Relaxed surfaces of Zr (Cmcm)

Miller indices refer to the conventional cell with roughly a = 3.2 Å, b = 18.0 Å, c = 4.9 Å. A slab's termination, or an adsorbate's site, needn't be the most stable one. Unless it was free, the lattice is the bulk crystal's, which may come from another functional.

A (111) slab (Zr30), relaxed in r2SCAN:
30
Lattice="5.8148 0 0 0.8565 9.1666 0 0 0 26.5966" pbc="T T F"
Zr 5.634 1.034 7.553
Zr 2.674 2.381 7.926
Zr 5.556 3.872 8.103
Zr 2.837 5.441 8.292
Zr 5.656 7.198 8.465
Zr 2.742 8.541 8.572
Zr 3.892 0.712 10.206
Zr 0.968 2.093 10.382
Zr 3.859 3.682 10.652
Zr 0.966 5.175 10.654
Zr 3.928 6.763 10.932
Zr 1.018 8.178 11.192
Zr 2.199 0.222 12.801
Zr 5.094 1.704 13.046
Zr 2.168 3.243 13.218
Zr 5.179 4.774 13.378
Zr 2.253 6.313 13.551
Zr 5.148 7.795 13.796
Zr 1.37 9.005 15.405
Zr 3.419 1.254 15.664
Zr 0.566 2.842 15.943
Zr 3.487 4.335 15.944
Zr 0.564 5.924 16.215
Zr 3.455 7.305 16.39
Zr 5.461 8.642 18.025
Zr 1.691 0.818 18.132
Zr 4.51 2.576 18.305
Zr 1.791 4.145 18.493
Zr 4.673 5.635 18.671
Zr 1.712 6.983 19.044

A (170) slab (Zr36), relaxed in r2SCAN:
36
Lattice="4.8837 0 0 0 14.2931 0 0 0 25.9137" pbc="T T F"
Zr 3.663 8.728 7.649
Zr 1.221 11.037 7.868
Zr 3.663 13.265 8.095
Zr 1.221 1.196 8.188
Zr 1.221 5.859 8.236
Zr 3.663 3.573 8.405
Zr 3.663 6.503 9.644
Zr 1.221 8.6 9.617
Zr 3.663 10.829 9.857
Zr 1.221 13.076 10.044
Zr 3.663 1.116 10.209
Zr 1.221 3.271 10.248
Zr 3.663 4.116 11.661
Zr 1.221 6.244 11.686
Zr 3.663 8.467 11.9
Zr 1.221 10.643 12.007
Zr 3.663 12.924 12.202
Zr 1.221 0.82 12.318
Zr 3.663 1.619 13.596
Zr 1.221 3.809 13.712
Zr 3.663 6.089 13.907
Zr 1.221 8.265 14.014
Zr 3.663 10.488 14.227
Zr 1.221 12.617 14.253
Zr 1.221 1.323 15.705
Zr 3.663 13.461 15.666
Zr 3.663 3.657 15.869
Zr 1.221 5.904 16.057
Zr 3.663 8.132 16.297
Zr 1.221 10.229 16.27
Zr 1.221 13.159 17.509
Zr 3.663 1.243 17.726
Zr 3.663 10.873 17.678
Zr 1.221 3.467 17.818
Zr 3.663 5.695 18.045
Zr 1.221 8.005 18.265

A (001) slab (Zr18), relaxed in r2SCAN:
18
Lattice="3.1561 0 0 -1.5781 9.0702 0 0 0 27.2092" pbc="T T F"
Zr 0 8.23 7.49
Zr 0 2.076 7.659
Zr 0 5.194 7.678
Zr 1.578 6.857 9.822
Zr 1.578 0.736 9.885
Zr 1.578 3.75 9.873
Zr 0 2.176 12.449
Zr 0 5.279 12.389
Zr 0 8.29 12.401
Zr 1.578 0.78 14.808
Zr 1.578 3.792 14.821
Zr 1.578 6.894 14.76
Zr 0 5.321 17.336
Zr 0 8.334 17.325
Zr 0 2.213 17.387
Zr 1.578 3.876 19.531
Zr 1.578 6.994 19.551
Zr 1.578 0.84 19.719

A (150) slab (Zr30), relaxed in r2SCAN with the first 8 atoms held:
30
Lattice="4.8837 0 0 0 12.0219 0 0 0 25.4619" pbc="T T F"
Zr 3.663 3.646 10.818
Zr 1.221 0.497 12.262
Zr 3.663 10.364 12.479
Zr 1.221 8.124 12.623
Zr 3.663 5.969 12.839
Zr 1.221 3.729 12.983
Zr 3.663 1.574 13.199
Zr 1.221 10.448 14.644
Zr 1.221 4.593 7.515
Zr 3.663 2.454 7.859
Zr 1.221 0.151 8.007
Zr 3.663 10.02 8.211
Zr 1.221 7.75 8.3
Zr 3.663 5.69 8.448
Zr 1.221 2.459 9.801
Zr 3.663 0.368 10.065
Zr 1.221 10.135 10.225
Zr 3.663 8.021 10.445
Zr 1.221 5.81 10.578
Zr 3.663 8.283 14.883
Zr 1.221 6.072 15.017
Zr 3.663 3.958 15.237
Zr 1.221 1.703 15.397
Zr 3.663 11.634 15.661
Zr 1.221 8.403 17.014
Zr 3.663 6.343 17.162
Zr 1.221 4.074 17.251
Zr 3.663 1.921 17.455
Zr 1.221 11.64 17.603
Zr 3.663 9.5 17.947

A (192) slab (Zr48), relaxed in r2SCAN:
48
Lattice="7.9809 0 0 3.2522 12.5618 0 0 0 25.8266" pbc="T T F"
Zr 8.827 5.209 7.911
Zr 10.233 11.575 7.931
Zr 6.248 6.912 8.067
Zr 3.405 8.836 8.296
Zr 4.415 0.457 8.386
Zr 1.385 2.074 8.716
Zr 6.61 3.593 8.854
Zr 7.61 9.995 9.006
Zr 3.669 5.732 9.358
Zr 4.811 11.539 9.483
Zr 8.868 7.494 9.603
Zr 6.897 0.859 10.178
Zr 4.076 2.549 10.415
Zr 5.167 8.433 10.516
Zr 1.24 4.276 10.788
Zr 6.504 5.851 10.833
Zr 10.271 10.286 10.813
Zr 7.536 12.033 11.32
Zr 1.582 1.228 11.762
Zr 2.527 7.226 11.936
Zr 6.761 3.089 12.233
Zr 7.769 8.998 12.282
Zr 3.99 4.749 12.404
Zr 5.008 10.787 12.663
Zr 10.233 12.464 13.164
Zr 7.999 5.941 13.423
Zr 4.22 1.691 13.545
Zr 5.228 7.601 13.594
Zr 1.481 3.463 13.891
Zr 10.407 9.461 14.065
Zr 7.705 11.218 14.506
Zr 1.718 0.403 15.013
Zr 5.485 4.838 14.994
Zr 2.768 6.413 15.039
Zr 6.822 2.256 15.311
Zr 7.914 8.14 15.411
Zr 5.092 9.83 15.649
Zr 3.121 3.195 16.224
Zr 10.43 11.712 16.343
Zr 8.32 4.958 16.469
Zr 4.379 0.694 16.821
Zr 5.379 7.096 16.973
Zr 2.624 8.615 17.111
Zr 7.574 10.232 17.441
Zr 0.603 1.853 17.53
Zr 5.741 3.777 17.759
Zr 3.162 5.48 17.915
Zr 5.008 11.676 17.896

A (192) slab (Zr72), relaxed in r2SCAN:
72
Lattice="7.9809 0 0 3.2522 12.5618 0 0 0 31.4046" pbc="T T F"
Zr 8.854 5.228 7.9
Zr 10.228 11.53 7.923
Zr 6.274 6.93 8.066
Zr 3.428 8.851 8.289
Zr 4.381 0.434 8.366
Zr 1.346 2.05 8.706
Zr 6.61 3.611 8.83
Zr 7.609 9.989 9.034
Zr 3.695 5.771 9.35
Zr 4.801 11.518 9.497
Zr 8.9 7.501 9.622
Zr 6.85 0.821 10.148
Zr 4.03 2.573 10.346
Zr 5.171 8.423 10.54
Zr 1.269 4.285 10.767
Zr 6.531 5.855 10.817
Zr 10.279 10.266 10.828
Zr 7.479 12.048 11.326
Zr 1.545 1.208 11.756
Zr 2.551 7.256 11.991
Zr 6.78 3.065 12.148
Zr 7.814 8.984 12.297
Zr 4.014 4.813 12.372
Zr 5.006 10.706 12.741
Zr 10.228 12.412 13.168
Zr 7.996 5.945 13.396
Zr 4.258 1.732 13.492
Zr 5.276 7.615 13.698
Zr 1.505 3.49 13.835
Zr 2.505 9.419 14.143
Zr 7.688 11.163 14.488
Zr 5.51 4.558 14.808
Zr 1.735 0.375 14.904
Zr 2.772 6.282 15.077
Zr 6.966 2.138 15.201
Zr 7.984 8.106 15.494
Zr 5.254 9.801 15.91
Zr 3.019 3.207 16.204
Zr 10.465 11.625 16.328
Zr 8.25 4.97 16.501
Zr 4.474 0.787 16.597
Zr 5.549 6.744 16.916
Zr 2.751 8.487 17.262
Zr 0.5 1.855 17.57
Zr 7.961 10.291 17.707
Zr 5.727 3.613 17.913
Zr 5.241 11.962 18.009
Zr 3.009 5.494 18.236
Zr 8.231 7.201 18.664
Zr 5.971 0.531 19.033
Zr 5.423 8.923 19.107
Zr 3.205 2.28 19.257
Zr 10.686 10.651 19.413
Zr 8.44 4.136 19.648
Zr 5.759 5.858 20.079
Zr 0.735 1.06 20.638
Zr 2.958 7.641 20.576
Zr 6.706 12.051 20.587
Zr 8.066 9.483 20.865
Zr 5.955 2.771 21.059
Zr 3.135 4.524 21.256
Zr 4.337 10.406 21.782
Zr 8.436 6.389 21.908
Zr 9.542 12.136 22.054
Zr 5.628 7.917 22.371
Zr 3.375 1.734 22.574
Zr 8.639 3.295 22.698
Zr 5.604 4.911 23.039
Zr 9.809 9.056 23.116
Zr 6.963 10.976 23.338
Zr 1.131 0.116 23.504
Zr 3.009 6.376 23.482

A (152) slab (Zr36), relaxed in r2SCAN with the first 12 atoms held:
36
Lattice="7.9809 0 0 -1.7403 10.2753 0 0 0 24.1949" pbc="T T F"
Zr 6.988 1.185 10.91
Zr 0.009 9.697 11.065
Zr 2.751 7.834 11.167
Zr 5.494 6.071 11.323
Zr 0.255 4.209 11.425
Zr 2.997 2.445 11.58
Zr 4.491 0.277 12.614
Zr 5.494 8.789 12.77
Zr 0.255 6.927 12.872
Zr 2.997 5.163 13.027
Zr 5.74 3.301 13.13
Zr 0.501 1.538 13.285
Zr 3.701 2.964 7.545
Zr 6.67 1.236 7.846
Zr -0.16 9.537 7.908
Zr 2.557 7.757 8.05
Zr 0.174 4.344 8.122
Zr 5.363 5.95 8.178
Zr 1.437 1.999 9.203
Zr 4.193 0.349 9.328
Zr 5.244 8.767 9.507
Zr 0.01 6.966 9.618
Zr 2.739 5.105 9.68
Zr 5.48 3.379 9.799
Zr 0.268 9.619 14.395
Zr 3.009 7.893 14.515
Zr 5.738 6.032 14.577
Zr 0.505 4.231 14.688
Zr 3.295 2.374 14.866
Zr 6.052 0.724 14.992
Zr 0.385 7.048 16.016
Zr 3.192 5.24 16.145
Zr 5.575 8.654 16.073
Zr 0.819 1.486 16.349
Zr 5.908 3.461 16.287
Zr 2.047 10.034 16.649

A (261) slab (Zr48), relaxed in r2SCAN:
48
Lattice="10.2646 0 0 1.4557 10.1273 0 0 0 24.4764" pbc="T T F"
Zr 4.88 5.386 7.588
Zr 2.57 6.965 7.611
Zr 2.126 3.892 7.675
Zr 6.754 0.399 7.759
Zr 9.452 1.983 7.828
Zr 5.303 8.62 7.813
Zr 8.076 7.719 8.669
Zr 1.903 0.927 8.926
Zr 4.772 2.621 8.895
Zr 7.618 4.252 8.893
Zr 10.487 5.936 8.864
Zr 10.9 9.26 8.891
Zr 3.046 5.041 10.232
Zr 6.319 9.937 10.242
Zr 7.651 1.579 10.33
Zr 10.527 3.296 10.256
Zr 5.904 6.683 10.251
Zr 3.511 8.348 10.26
Zr 8.632 5.665 11.449
Zr 0.159 0.458 11.531
Zr 3.044 2.201 11.493
Zr 5.837 3.875 11.515
Zr 9.1 8.91 11.459
Zr 1.17 7.264 11.563
Zr 4.003 6.329 12.946
Zr 4.448 9.651 12.913
Zr 5.795 1.122 13.027
Zr 8.59 2.913 12.961
Zr 1.118 4.587 12.983
Zr 6.782 8.005 13.018
Zr 6.775 5.208 14.147
Zr 8.523 0.105 14.225
Zr 1.116 1.747 14.245
Zr 3.899 3.492 14.22
Zr 9.563 6.978 14.234
Zr 2.107 8.567 14.216
Zr 3.939 0.852 15.612
Zr 6.808 2.536 15.583
Zr 9.654 4.167 15.581
Zr 2.259 5.861 15.551
Zr 4.983 7.655 15.586
Zr 7.806 9.196 15.808
Zr 4.975 4.805 16.648
Zr 7.673 6.388 16.717
Zr 10.579 8.295 16.664
Zr 2.036 2.895 16.801
Zr 9.546 1.402 16.889
Zr 3.047 9.95 16.865

A (151) slab (Zr30), relaxed in r2SCAN:
30
Lattice="5.8148 0 0 -1.5321 11.2332 0 0 0 25.0841" pbc="T T F"
Zr 3.345 9.864 7.794
Zr -0.143 1.845 8.134
Zr 1.588 5.661 8.068
Zr 0.32 11.061 8.395
Zr 4.42 6.915 8.85
Zr 2.702 2.922 9.059
Zr 1.54 8.273 9.59
Zr -0.191 4.179 9.939
Zr 3.934 0.186 10.296
Zr 4.455 9.396 10.54
Zr 2.693 5.433 10.893
Zr 1.05 1.411 11.095
Zr -0.165 6.697 11.738
Zr 3.926 2.678 12.066
Zr 0.711 9.876 12.481
Zr 2.715 7.899 12.603
Zr 1.032 3.864 13.018
Zr 3.591 11.078 13.346
Zr 3.909 5.131 13.989
Zr 2.266 1.109 14.191
Zr -1.029 8.379 14.544
Zr 1.025 6.356 14.789
Zr 5.149 2.363 15.145
Zr 1.886 9.502 15.494
Zr 2.257 3.619 16.026
Zr -0.994 10.86 16.234
Zr 3.106 6.714 16.689
Zr 3.37 0.881 17.016
Zr 5.101 4.697 16.95
Zr 0.081 7.912 17.29

A (061) slab (Zr30), relaxed in r2SCAN with the first 6 atoms held:
30
Lattice="3.1561 0 0 -1.5781 17.2314 0 0 0 25.4016" pbc="T T F"
Zr 0 13.582 12.641
Zr 0 2.036 12.737
Zr 0 7.809 12.689
Zr 1.578 10.666 12.713
Zr 1.578 16.44 12.665
Zr 1.578 4.893 12.76
Zr 1.573 8.019 7.396
Zr 1.585 10.879 7.639
Zr 1.577 2.445 7.675
Zr -0.003 5.451 7.73
Zr 0 13.771 7.749
Zr 1.578 16.911 7.698
Zr 0 9.318 9.92
Zr 1.577 15.168 10.033
Zr 0 3.625 10.099
Zr 1.577 12.287 10.064
Zr 1.578 0.768 10.191
Zr 1.577 6.506 10.209
Zr 1.578 0.476 15.211
Zr 0.001 11.969 15.193
Zr 0.001 6.188 15.337
Zr 1.578 14.85 15.302
Zr 0.001 3.308 15.369
Zr 1.578 9.158 15.482
Zr 0 1.564 17.703
Zr 1.578 4.704 17.652
Zr 1.581 13.024 17.672
Zr 0.001 16.03 17.726
Zr -0.007 7.597 17.762
Zr 0.005 10.456 18.006

A (172) slab (Zr42), relaxed in r2SCAN:
42
Lattice="7.9809 0 0 0.7559 11.312 0 0 0 24.9869" pbc="T T F"
Zr 8.188 5.537 7.557
Zr 5.637 7.041 7.844
Zr 2.691 8.656 7.989
Zr 7.789 10.393 8.083
Zr 1.361 2.846 8.21
Zr 4.181 0.898 8.259
Zr 5.598 4.066 8.823
Zr 2.805 5.759 9.1
Zr 8.156 7.731 9.494
Zr 5.296 9.387 9.611
Zr 2.442 11.215 9.642
Zr 6.897 1.583 9.681
Zr 3.063 2.827 10.483
Zr 8.257 4.621 10.536
Zr 5.573 6.416 10.861
Zr 2.827 8.249 11.107
Zr 4.492 0.507 11.301
Zr 8.038 10.12 11.323
Zr 0.478 1.742 12.093
Zr 5.736 3.556 12.137
Zr 2.991 5.403 12.352
Zr 8.242 7.063 12.635
Zr 5.498 8.91 12.85
Zr 2.774 10.724 12.893
Zr 5.985 0.647 13.686
Zr 3.195 2.346 13.663
Zr 0.425 4.217 13.88
Zr 5.66 6.05 14.126
Zr 2.976 7.845 14.451
Zr 8.17 9.639 14.504
Zr 0.81 1.251 15.345
Zr 4.336 10.883 15.306
Zr 5.937 3.079 15.376
Zr 3.077 4.735 15.493
Zr 8.428 6.707 15.887
Zr 5.635 8.4 16.164
Zr 6.296 0.256 16.728
Zr 1.892 9.62 16.777
Zr 3.444 2.073 16.904
Zr 0.561 3.81 16.998
Zr 5.597 5.425 17.143
Zr 3.045 6.929 17.43

A (1 11 1) slab (Zr72), relaxed in r2SCAN:
72
Lattice="5.8148 0 0 -2.2076 17.1704 0 0 0 30.9149" pbc="T T F"
Zr 1.462 10.463 7.655
Zr 0.414 13.4 7.884
Zr 2.951 7.63 7.971
Zr 5.3 1.483 8.143
Zr 4.114 4.461 8.063
Zr -1.574 15.627 8.144
Zr 4.417 10.839 8.286
Zr 1.283 5.169 9.096
Zr 0.051 8.236 9.071
Zr 2.458 2.155 9.217
Zr 1.417 16.238 9.213
Zr 2.879 13.124 9.436
Zr 2.847 9.322 10.339
Zr 4.095 6.167 10.475
Zr 0.611 11.298 10.484
Zr 0.613 0.099 10.628
Zr 5.272 3.127 10.579
Zr -0.339 14.252 10.653
Zr 1.196 6.878 11.605
Zr 3.545 0.756 11.84
Zr 2.39 3.867 11.798
Zr 2.577 14.948 11.991
Zr 3.799 11.881 12.121
Zr -0.767 8.925 12.213
Zr -0.516 4.703 13.143
Zr 0.689 1.631 13.288
Zr 0.879 12.658 13.377
Zr -0.295 15.693 13.352
Zr 2.099 9.599 13.451
Zr 3.272 6.627 13.639
Zr 3.606 2.413 14.483
Zr 2.583 16.552 14.638
Zr 3.781 13.461 14.7
Zr 0.366 7.395 14.858
Zr -0.816 10.429 14.877
Zr 1.57 4.333 15.007
Zr 1.856 0.169 15.908
Zr 2.034 11.243 16.038
Zr 0.853 14.277 16.057
Zr 3.253 8.211 16.215
Zr 4.45 5.12 16.277
Zr -0.18 2.089 16.431
Zr 3.761 15.044 17.276
Zr 0.339 9.014 17.538
Zr -0.881 12.073 17.464
Zr 2.738 2.87 17.627
Zr 1.514 5.979 17.563
Zr 1.734 16.969 17.772
Zr 1.986 12.747 18.702
Zr 3.234 9.791 18.794
Zr 4.457 6.724 18.924
Zr 1.037 0.635 19.117
Zr -0.119 3.746 19.075
Zr 0.022 14.794 19.31
Zr 3.968 1.374 20.336
Zr 2.814 4.403 20.286
Zr 1.557 7.42 20.262
Zr 0.608 10.374 20.431
Zr 2.938 15.504 20.44
Zr 4.186 12.35 20.576
Zr 4.154 8.548 21.479
Zr 0.968 2.347 21.698
Zr -0.199 5.434 21.702
Zr 1.168 13.436 21.844
Zr -0.064 16.503 21.819
Zr 2.617 10.832 22.629
Zr 3.941 3.019 22.772
Zr 2.793 6.045 22.771
Zr 5.127 0.04 22.852
Zr -1.732 14.042 22.944
Zr 0.804 8.272 23.031
Zr -0.243 11.209 23.259

A (132) slab (Zr36), relaxed in r2SCAN:
36
Lattice="7.9809 0 0 3.7444 9.5216 0 0 0 25.57" pbc="T T F"
Zr 3.051 4.535 7.776
Zr 7.909 9.413 8.048
Zr 5.758 2.89 8.164
Zr 0.726 1.38 8.33
Zr 10.948 7.684 8.626
Zr 5.656 5.938 8.866
Zr 8.528 4.129 9.456
Zr 3.225 2.342 9.809
Zr 5.657 8.816 9.885
Zr 5.994 0.707 10.183
Zr 8.432 7.193 10.238
Zr 3.227 5.355 10.703
Zr 5.964 3.687 11.139
Zr 0.734 1.808 11.575
Zr 3.24 8.17 11.681
Zr 3.477 0.08 12.1
Zr 6.016 6.526 12.174
Zr 8.747 4.738 12.551
Zr 3.47 3.021 13.019
Zr 6.201 1.233 13.396
Zr 8.74 7.678 13.47
Zr 4.741 9.11 13.889
Zr 3.503 5.951 13.995
Zr 6.253 4.072 14.431
Zr 1.009 2.404 14.867
Zr 3.785 0.566 15.332
Zr 6.223 7.052 15.387
Zr 10.304 8.464 15.685
Zr 8.993 5.416 15.761
Zr 3.689 3.63 16.114
Zr 6.561 1.821 16.704
Zr 1.269 0.075 16.944
Zr 3.511 6.379 17.24
Zr 6.459 4.869 17.406
Zr 8.053 7.868 17.522
Zr 9.166 3.224 17.794
